Relaxed point defects in Zr2Fe2SiGe (Pmc21)

Each is one defect in a periodic cell, named by the atoms that it adds and removes. Nearby atoms may have rearranged, and its site needn't be the most stable one. Unless it was free, the lattice is the bulk crystal's, which may come from another functional.

One Zr vacancy (Fe16Ge8Si8Zr15, net moment 35.4 μB), relaxed in r2SCAN:
47
Lattice="-7.3829 0 -6.6379 -7.3829 0 6.6379 0 7.7396 6.6379" pbc="T T T"
Si -7.383 0.989 -4.931
Fe -7.383 1.435 -2.519
Ge -9.231 2.907 -1.762
Ge -5.535 2.907 -1.762
Zr -9.228 0.538 -0.266
Zr -5.538 0.538 -0.266
Zr -12.947 0.579 -0.254
Zr -1.819 0.579 -0.254
Zr -11.057 3.276 0.222
Zr -7.383 3.281 0.226
Zr -3.708 3.276 0.222
Fe -7.383 6.295 0.795
Ge -9.228 4.828 1.562
Ge -5.538 4.828 1.562
Si -11.072 0.933 1.698
Si -7.383 0.932 1.697
Si -3.693 0.933 1.698
Fe -12.895 2.338 2.427
Fe -9.23 2.337 2.427
Fe -5.536 2.337 2.427
Fe -1.871 2.338 2.427
Zr -9.222 7.187 3.068
Zr -5.544 7.187 3.068
Zr -11.079 4.448 3.537
Zr -3.687 4.448 3.537
Zr -7.383 4.457 3.55
Fe -11.028 1.468 4.118
Fe -7.383 1.467 4.107
Fe -3.738 1.468 4.118
Ge -9.157 2.951 4.964
Ge -5.609 2.951 4.964
Si -11.104 6.816 5.017
Si -7.383 6.772 5.037
Si -3.661 6.816 5.017
Fe -12.937 5.389 5.723
Fe -9.273 5.402 5.732
Fe -5.493 5.402 5.732
Fe -1.829 5.389 5.723
Fe -11.066 6.283 7.438
Fe -7.383 6.263 7.444
Fe -3.7 6.283 7.438
Ge -9.183 4.757 8.138
Ge -5.583 4.757 8.138
Zr -9.225 7.157 9.668
Zr -5.541 7.157 9.668
Zr -7.383 4.432 10.158
Si -7.383 6.802 11.645

One Fe vacancy (Fe15Ge8Si8Zr16, net moment 30.7 μB), relaxed in r2SCAN:
47
Lattice="-7.3829 0 -6.6379 -7.3829 0 6.6379 0 7.7396 6.6379" pbc="T T T"
Si -7.383 0.97 -4.922
Fe -7.383 1.417 -2.493
Ge -9.23 2.886 -1.743
Ge -5.536 2.886 -1.743
Zr -12.931 0.559 -0.252
Zr -1.835 0.559 -0.252
Zr -9.211 0.509 -0.233
Zr -5.555 0.509 -0.233
Zr -11.079 3.291 0.237
Zr -7.383 3.313 0.228
Zr -3.687 3.291 0.237
Fe -7.383 6.301 0.803
Ge -9.237 4.841 1.565
Ge -5.529 4.841 1.565
Si -11.079 0.939 1.707
Si -3.687 0.939 1.707
Si -7.383 1.03 1.747
Fe -12.908 2.351 2.415
Fe -9.259 2.38 2.411
Fe -5.507 2.38 2.411
Fe -1.857 2.351 2.415
Zr -9.217 7.185 3.069
Zr -5.549 7.185 3.069
Zr -11.108 4.442 3.518
Zr -7.383 4.44 3.542
Zr -3.658 4.442 3.518
Fe -11.079 1.433 4.125
Fe -7.383 1.444 4.148
Fe -3.686 1.433 4.125
Ge -9.243 2.914 4.873
Ge -5.523 2.914 4.873
Si -11.089 6.802 5.021
Si -3.676 6.802 5.021
Si -7.383 6.714 5.068
Fe -12.917 5.391 5.735
Fe -9.326 5.372 5.704
Fe -5.44 5.372 5.704
Fe -1.849 5.391 5.735
Zr -7.383 3.326 6.851
Fe -11.067 6.298 7.431
Fe -3.699 6.298 7.431
Ge -9.165 4.902 8.157
Ge -5.601 4.902 8.157
Zr -9.236 7.219 9.728
Zr -5.529 7.219 9.728
Zr -7.383 4.433 10.184
Si -7.383 6.782 11.659

One Ge vacancy (Fe16Ge7Si8Zr16, net moment 33.3 μB), relaxed in r2SCAN:
47
Lattice="-7.3829 0 -6.6379 -7.3829 0 6.6379 0 7.7396 6.6379" pbc="T T T"
Si -7.378 0.954 -4.931
Fe -7.4 1.445 -2.509
Ge -5.537 2.909 -1.757
Ge -9.254 2.932 -1.742
Zr -5.537 0.543 -0.27
Zr -12.92 0.566 -0.267
Zr -9.244 0.562 -0.266
Zr -1.83 0.562 -0.266
Zr -7.398 3.289 0.225
Zr -3.677 3.289 0.225
Zr -11.153 3.348 0.255
Fe -7.396 6.296 0.784
Ge -5.537 4.832 1.539
Ge -9.265 4.84 1.552
Si -7.385 0.948 1.702
Si -3.69 0.948 1.702
Si -11.079 0.954 1.707
Fe -5.537 2.346 2.404
Fe -12.92 2.352 2.424
Fe -9.236 2.356 2.419
Fe -1.838 2.356 2.419
Zr -9.226 7.191 3.057
Zr -5.537 7.178 3.06
Zr -11.084 4.436 3.534
Zr -7.386 4.458 3.522
Zr -3.689 4.458 3.522
Fe -11.057 1.445 4.129
Fe -7.371 1.447 4.111
Fe -3.704 1.447 4.111
Ge -9.204 2.932 4.896
Ge -5.537 2.933 4.861
Si -11.086 6.802 5.005
Si -7.386 6.788 5.028
Si -3.688 6.788 5.028
Fe -12.92 5.383 5.698
Fe -9.25 5.398 5.72
Fe -1.824 5.398 5.72
Fe -5.537 5.378 5.767
Zr -7.304 3.348 6.893
Fe -11.062 6.296 7.422
Fe -7.249 6.233 7.454
Fe -3.825 6.233 7.454
Ge -9.193 4.84 8.19
Zr -5.537 7.135 9.641
Zr -9.231 7.191 9.695
Zr -7.373 4.436 10.172
Si -7.372 6.802 11.643

One Si vacancy (Fe16Ge8Si7Zr16, net moment 33.4 μB), relaxed in r2SCAN:
47
Lattice="-7.3829 0 -6.6379 -7.3829 0 6.6379 0 7.7396 6.6379" pbc="T T T"
Si -7.383 0.924 -4.925
Fe -7.383 1.436 -2.517
Ge -9.231 2.904 -1.759
Ge -5.535 2.904 -1.759
Zr -12.97 0.512 -0.278
Zr -9.24 0.547 -0.259
Zr -5.526 0.547 -0.259
Zr -1.796 0.512 -0.278
Zr -11.089 3.269 0.234
Zr -7.383 3.288 0.238
Zr -3.677 3.269 0.234
Fe -7.383 6.308 0.771
Ge -9.233 4.824 1.554
Ge -5.533 4.824 1.554
Si -11.092 0.926 1.692
Si -7.383 0.937 1.702
Si -3.673 0.926 1.692
Fe -12.927 2.34 2.413
Fe -9.244 2.342 2.403
Fe -5.522 2.342 2.403
Fe -1.839 2.34 2.413
Zr -9.23 7.179 3.078
Zr -5.536 7.179 3.078
Zr -11.075 4.448 3.548
Zr -3.691 4.448 3.548
Zr -7.383 4.458 3.548
Fe -11.061 1.433 4.11
Fe -3.705 1.433 4.11
Fe -7.383 1.481 4.077
Ge -9.23 2.914 4.879
Ge -5.536 2.914 4.879
Si -11.106 6.778 5.03
Si -7.383 6.785 5.039
Si -3.66 6.778 5.03
Fe -13.057 5.44 5.704
Fe -9.243 5.391 5.741
Fe -5.523 5.391 5.741
Fe -1.708 5.44 5.704
Zr -7.383 3.271 6.867
Fe -11.063 6.29 7.445
Fe -3.703 6.29 7.445
Fe -7.383 6.297 7.459
Ge -9.222 4.815 8.206
Ge -5.544 4.815 8.206
Zr -9.231 7.191 9.699
Zr -5.534 7.191 9.699
Zr -7.383 4.482 10.218
